Relaxed structures from a DFT study of one Rh atom on free-standing monolayer 1T-PtS2 with one S vacancy in the upper face

They can include metastable forms and reference structures, such as a clean host or a free molecule. Learned potentials proposed many of the starting structures, and made any amorphous part.

A slab (Pt16RhS31, net moment 3 μB), relaxed in r2SCAN+rVV10:
48
Lattice="14.0943 0 0 -7.0471 12.206 0 0 0 16" pbc="T T F"
Rh 7.046 9.885 6.201
S 7.045 7.829 6.975
S -0.002 2.062 7.247
S -3.539 8.153 7.247
S 3.534 8.153 7.247
S 7.045 2.025 7.284
S 3.534 2.054 7.277
S 10.555 2.054 7.277
S -1.768 5.099 7.268
S 1.764 5.099 7.268
S 5.278 5.054 7.254
S 8.812 5.053 7.254
S -0.002 8.146 7.26
S -5.402 11.165 7.333
S -1.785 11.199 7.266
S 1.781 11.199 7.266
S 5.398 11.165 7.333
Pt 1.699 1.036 8.464
Pt 5.254 1.015 8.531
Pt 8.836 1.015 8.531
Pt 12.391 1.036 8.464
Pt -0.002 4.089 8.509
Pt 3.511 4.065 8.526
Pt 7.045 4.062 8.52
Pt 10.579 4.065 8.527
Pt -1.771 7.137 8.508
Pt 1.767 7.137 8.508
Pt 5.301 7.137 8.473
Pt 8.789 7.137 8.473
Pt -3.556 10.164 8.512
Pt -0.002 10.184 8.504
Pt 3.552 10.164 8.511
Pt 7.045 10.348 8.832
S 7.045 6.118 9.73
S -1.779 9.18 9.742
S 1.775 9.18 9.742
S 3.442 0.005 9.75
S 7.045 0.005 9.758
S 10.648 0.005 9.75
S -1.734 3.039 9.761
S 1.729 3.04 9.761
S 5.277 3.054 9.776
S 8.813 3.054 9.776
S -0.002 6.129 9.757
S 3.541 6.13 9.75
S 10.549 6.13 9.75
S 5.293 9.145 9.798
S 8.797 9.145 9.799

A slab (Pt16RhS31, net moment 3 μB), relaxed in r2SCAN+rVV10:
48
Lattice="14.0943 0 0 -7.0471 12.206 0 0 0 16" pbc="T T F"
S -0.002 2.027 6.688
S 7.045 2.035 6.712
S 3.586 2.073 6.661
S 10.505 2.073 6.661
S -1.766 5.085 6.705
S 1.762 5.085 6.705
S 5.283 5.087 6.712
S 8.807 5.087 6.712
S -3.529 8.138 6.705
S -0.002 8.139 6.703
S 3.524 8.138 6.705
S 7.045 8.063 6.66
S -5.294 11.195 6.687
S -1.765 11.193 6.705
S 1.761 11.193 6.705
S 5.29 11.194 6.687
Pt 1.775 1.027 7.894
Pt 12.315 1.027 7.895
Pt -0.002 4.065 7.942
Pt -3.531 10.175 7.942
Pt 3.526 10.176 7.942
Pt 7.045 10.155 7.892
Pt 5.28 1.019 7.957
Pt 8.81 1.019 7.957
Pt 3.521 4.067 7.958
Pt 7.045 4.069 7.956
Pt 10.57 4.067 7.958
Pt -1.765 7.121 7.952
Pt 1.761 7.121 7.952
Pt 5.285 7.123 7.957
Pt 8.804 7.123 7.957
Pt -0.002 10.174 7.952
S 3.49 0.003 9.187
S 10.6 0.003 9.186
S 1.746 3.024 9.187
S 12.344 3.025 9.187
S 5.283 3.052 9.207
S 8.808 3.052 9.206
S -3.523 6.106 9.207
S -0.002 6.1 9.197
S 3.518 6.106 9.207
S 7.045 6.105 9.207
S -1.768 9.158 9.197
S 1.764 9.158 9.197
S 5.301 9.182 9.185
S 8.789 9.182 9.186
S -0.002 12.204 9.207
Rh 14.092 -0.001 9.34

A slab (Pt16RhS31, net moment 3 μB), relaxed in r2SCAN+rVV10:
48
Lattice="14.0943 0 0 -7.0471 12.206 0 0 0 16" pbc="T T F"
S 7.045 8.158 6.63
Pt 7.044 10.473 6.644
S -4.926 11.204 6.563
S 4.92 11.205 6.562
S -0.002 2.002 6.688
S 3.598 2.046 6.812
S 10.492 2.046 6.811
S -1.776 5.096 6.813
S 1.771 5.096 6.813
S 5.289 5.12 6.839
S 8.801 5.12 6.839
S 7.045 2.034 6.89
S -0.002 8.148 6.924
S -3.51 8.169 6.869
S 3.505 8.169 6.868
S -1.724 11.164 6.936
S 1.719 11.165 6.936
Pt 1.716 0.955 7.902
Pt 12.374 0.955 7.901
Pt -0.002 4.035 8.003
Pt 5.27 1.018 8.138
Pt 8.82 1.018 8.137
Pt 3.523 4.059 8.067
Pt 7.045 4.099 8.098
Pt 10.567 4.059 8.067
Pt -1.773 7.105 8.117
Pt 1.769 7.105 8.117
Pt 5.316 7.212 8.064
Pt 8.774 7.212 8.064
Pt -3.529 10.169 8.142
Pt 3.525 10.169 8.141
Pt -0.002 10.153 8.213
S 1.716 2.948 9.227
S 12.374 2.947 9.227
Rh 7.045 10.609 9.202
S 3.422 0.021 9.325
S 10.667 0.022 9.324
S 5.277 3.075 9.345
S 8.813 3.075 9.345
S -0.002 6.038 9.325
S 3.566 6.1 9.315
S 10.525 6.1 9.315
S 7.045 6.168 9.304
S 7.045 0.019 9.416
S -1.798 9.109 9.438
S 1.793 9.109 9.438
S 5.319 9.186 9.423
S 8.772 9.186 9.423

A slab (Pt16RhS31, net moment 3 μB), relaxed in r2SCAN+rVV10:
48
Lattice="14.0943 0 0 -7.0471 12.206 0 0 0 16" pbc="T T F"
Pt 7.411 9.967 6.45
S -4.998 11.484 6.566
S 6.935 7.775 6.688
S -0.026 2.072 6.946
S -3.596 8.166 6.928
S 3.567 2.099 7.014
S 5.246 5.037 7.044
S -1.8 5.109 6.998
S 1.752 5.1 7.034
S 8.797 5.079 7.04
S 3.508 8.138 7.023
S -0.021 8.16 7.002
S -1.748 11.215 6.994
S 7.073 2.02 7.063
S 10.577 2.032 7.06
S 5.469 11.127 7.063
S 1.812 11.186 7.062
Pt 1.689 1.05 8.123
Pt -3.609 10.228 8.136
Pt 12.459 0.983 8.238
Pt -0.036 4.088 8.236
Pt 5.266 7.113 8.241
Pt -1.82 7.16 8.214
Pt 8.722 7.17 8.195
Pt 5.262 1.025 8.275
Pt 8.861 1.003 8.321
Pt 3.489 4.068 8.314
Pt 7.039 4.058 8.292
Pt 10.561 4.074 8.277
Pt 1.732 7.137 8.27
Pt 3.588 10.139 8.294
Pt -0.009 10.19 8.259
Rh 6.894 10.677 8.906
S 3.408 0.012 9.427
S -1.861 9.202 9.446
S 8.696 9.269 9.392
S 7.041 0.003 9.524
S 1.666 2.992 9.495
S 5.267 3.047 9.547
S 12.344 3.028 9.487
S 8.816 3.055 9.547
S -0.062 6.137 9.488
S 3.487 6.13 9.55
S 7.025 6.123 9.492
S 10.509 6.171 9.474
S 5.349 9.142 9.521
S 1.751 9.169 9.515
S 3.648 12.188 9.534

A slab (Pt16RhS31, net moment 3 μB), relaxed in r2SCAN+rVV10:
48
Lattice="14.0943 0 0 -7.0471 12.206 0 0 0 16" pbc="T T F"
S 5.192 11.301 6.123
S 0.029 2.061 6.301
S 10.481 2.102 6.32
S 3.523 2.04 6.446
S 6.993 2.065 6.449
S -1.778 5.122 6.387
S 1.781 5.119 6.4
S 3.582 8.14 6.437
S -0.001 8.158 6.406
S 1.776 11.21 6.374
S 5.301 5.152 6.502
S 8.755 5.165 6.483
S -3.563 8.162 6.528
S -1.85 11.207 6.457
S 7.047 8.248 6.623
S -5.422 11.131 6.551
Pt 12.375 1.029 7.439
Rh 6.732 10.425 7.45
Pt 1.667 1.005 7.6
Pt 8.813 1.04 7.634
Pt 0.001 4.084 7.596
Pt 10.573 4.069 7.638
Pt 0.003 10.205 7.63
Pt 3.596 10.241 7.569
Pt 5.229 1.027 7.718
Pt 3.503 4.069 7.68
Pt 7.032 4.088 7.732
Pt -1.752 7.134 7.681
Pt 1.777 7.148 7.655
Pt 8.823 7.148 7.837
Pt 5.286 7.15 7.799
Pt -3.583 10.179 7.788
S 10.665 0.056 8.791
S -1.729 2.992 8.806
S 7.051 0.016 8.904
S 1.705 3.032 8.865
S 8.824 3.044 8.91
S 0.018 6.106 8.885
S 3.482 6.09 8.945
S -1.684 9.173 8.942
S 1.791 9.213 8.87
S 3.408 0.037 8.963
S 5.255 3.06 8.962
S -3.463 6.042 8.95
S 7.041 6.106 9.044
S 5.124 9.124 9.153
S -4.891 8.955 9.343
Pt 7.199 9.614 9.877

A slab (Pt16RhS31, net moment 3 μB), relaxed in r2SCAN+rVV10:
48
Lattice="14.0943 0 0 -7.0471 12.206 0 0 0 16" pbc="T T F"
Rh 7.042 12.204 5.944
S -0.002 1.882 7.408
S -5.421 11.266 7.408
S 5.416 11.267 7.409
S 3.537 2.044 7.542
S 10.553 2.044 7.543
S -1.767 5.091 7.534
S 1.763 5.09 7.533
S -3.524 8.134 7.534
S -0.002 8.139 7.533
S 3.52 8.135 7.534
S 7.045 8.121 7.543
S -1.759 11.192 7.534
S 1.756 11.191 7.534
S 7.045 2.043 7.56
S 5.29 5.084 7.56
S 8.8 5.083 7.56
Pt 1.718 0.995 8.713
Pt 12.372 0.994 8.714
Pt 7.045 10.221 8.714
Pt 5.264 1.015 8.795
Pt 8.827 1.014 8.796
Pt -0.002 4.076 8.761
Pt 3.509 4.055 8.795
Pt 7.045 4.07 8.818
Pt 10.582 4.055 8.796
Pt -1.762 7.123 8.786
Pt 1.758 7.122 8.785
Pt 5.29 7.14 8.796
Pt 8.801 7.14 8.796
Pt -3.52 10.17 8.761
Pt -0.002 10.171 8.786
Pt 3.517 10.17 8.762
S 7.045 0.005 10.027
S -1.722 3.001 10.001
S 1.718 3 10
S -0.002 6.144 10.047
S 3.524 6.102 10.027
S 10.566 6.103 10.027
S -1.73 9.136 10.048
S 1.724 9.135 10.049
S -5.312 9.218 10.002
S 5.308 9.218 10.001
S -3.592 12.198 10
S 3.588 12.198 10.001
S 5.273 3.047 10.056
S 8.818 3.047 10.056
S 7.045 6.117 10.056

A slab (Pt16RhS31, net moment 3 μB), relaxed in r2SCAN+rVV10:
48
Lattice="14.0943 0 0 -7.0471 12.206 0 0 0 16" pbc="T T F"
Pt 6.571 9.642 6.234
S 7.051 7.625 6.84
S 7.045 2.043 7.235
S 0.025 2.075 7.214
S 10.576 2.084 7.241
S 5.265 5.044 7.224
S -1.758 5.104 7.223
S 1.775 5.102 7.239
S 8.837 5.051 7.206
S -3.515 8.176 7.173
S 0.007 8.163 7.204
S 3.541 8.16 7.178
S -1.762 11.231 7.217
S 1.761 11.23 7.193
S 5.3 11.253 7.217
S 3.516 2.071 7.283
S -5.309 11.267 7.256
Pt 1.748 1.045 8.439
Pt 12.37 1.057 8.389
Pt 5.308 7.121 8.397
Pt 8.808 7.142 8.384
Pt -1.761 7.154 8.448
Pt -3.535 10.2 8.44
Pt 0.006 10.201 8.45
Pt 3.535 10.195 8.418
Pt 5.273 1.039 8.492
Pt 8.832 1.04 8.47
Pt 0.007 4.102 8.476
Pt 3.516 4.081 8.514
Pt 7.056 4.074 8.473
Pt 10.595 4.081 8.496
Pt 1.773 7.152 8.456
Rh 7.055 10.509 8.62
S 5.338 9.209 9.632
S 8.74 9.207 9.598
S 3.478 0.01 9.719
S 7.06 0.022 9.705
S 10.635 0.022 9.68
S -1.719 3.052 9.736
S 8.82 3.07 9.737
S 0.001 6.146 9.711
S 7.063 6.135 9.666
S -3.536 6.166 9.701
S 3.542 6.167 9.718
S -1.762 9.182 9.692
S 1.792 9.193 9.677
S 1.724 3.069 9.766
S 5.297 3.075 9.753

A slab (Pt16RhS31, net moment 3 μB), relaxed in r2SCAN+rVV10:
48
Lattice="14.0943 0 0 -7.0471 12.206 0 0 0 16" pbc="T T F"
S 7.036 6.976 5.799
Pt 7.044 8.34 7.444
S -0.007 2.106 7.689
S 3.515 2.113 7.708
S 7.041 2.096 7.683
S 10.566 2.115 7.712
S 5.275 5.14 7.664
S 8.809 5.139 7.667
S -1.768 5.15 7.683
S 1.754 5.15 7.68
S -3.542 8.214 7.67
S -0.007 8.208 7.688
S 3.53 8.215 7.669
S -5.3 11.292 7.678
S -1.772 11.27 7.678
S 1.759 11.271 7.678
S 5.286 11.294 7.679
Pt 1.733 1.095 8.894
Pt 5.26 1.089 8.935
Pt 8.821 1.089 8.937
Pt 12.347 1.097 8.895
Pt -0.006 4.143 8.932
Pt 3.509 4.129 8.937
Pt 7.041 4.137 8.917
Pt 10.572 4.13 8.942
Pt -1.775 7.196 8.923
Pt 1.763 7.196 8.921
Pt 5.268 7.178 8.92
Pt 8.816 7.177 8.922
Pt -0.007 10.248 8.923
Pt -3.546 10.251 8.913
Pt 3.533 10.251 8.913
Rh 7.04 10.312 8.875
S 7.041 6.18 10.145
S -5.344 9.256 10.114
S 5.331 9.256 10.113
S 3.468 0.068 10.17
S 7.04 0.077 10.163
S 10.613 0.067 10.172
S -1.731 3.103 10.201
S 1.719 3.102 10.199
S 5.282 3.13 10.185
S 8.797 3.13 10.188
S -3.534 6.18 10.17
S -0.005 6.181 10.18
S 3.522 6.178 10.167
S -1.774 9.227 10.169
S 1.761 9.227 10.169

A slab (Pt16RhS31, net moment 3 μB), relaxed in r2SCAN+rVV10:
48
Lattice="14.0943 0 0 -7.0471 12.206 0 0 0 16" pbc="T T F"
S -4.674 11.488 6.398
Rh -6.805 11.818 6.37
S 0.023 1.99 6.84
S 3.666 2.141 6.915
S -3.548 8.114 6.93
S 5.134 11.083 6.943
S -1.658 11.206 6.945
S 7.086 2.061 7.003
S 10.499 2.054 6.955
S -1.779 5.079 6.973
S 1.756 5.09 7.006
S 5.29 5.096 7.025
S 8.79 5.098 7.013
S -0.018 8.13 7.032
S 6.963 8.119 7.018
S 3.463 8.107 7.084
S 1.744 11.157 7.059
Pt 1.843 1.089 8.003
Pt 12.339 0.954 8.096
Pt -3.523 10.199 8.083
Pt 5.307 1.033 8.212
Pt -0.02 4.037 8.187
Pt 10.566 4.054 8.231
Pt -1.801 7.114 8.235
Pt 8.768 7.166 8.222
Pt 6.816 10.129 8.207
Pt 8.829 1.009 8.268
Pt 3.522 4.067 8.256
Pt 7.054 4.079 8.272
Pt 1.71 7.088 8.308
Pt 5.244 7.109 8.312
Pt 3.439 10.112 8.35
Pt -0.024 10.16 8.29
S -5.353 9.318 9.317
S 12.353 2.944 9.398
S 1.727 2.969 9.424
S -3.56 12.203 9.352
S 7.038 0.008 9.509
S 10.623 0.003 9.493
S 5.285 3.045 9.504
S 8.82 3.051 9.506
S -0.065 6.064 9.507
S 7.047 6.122 9.523
S 10.529 6.112 9.463
S -1.856 9.159 9.472
S 3.475 6.066 9.559
S 1.678 9.105 9.596
S 5.196 9.091 9.63
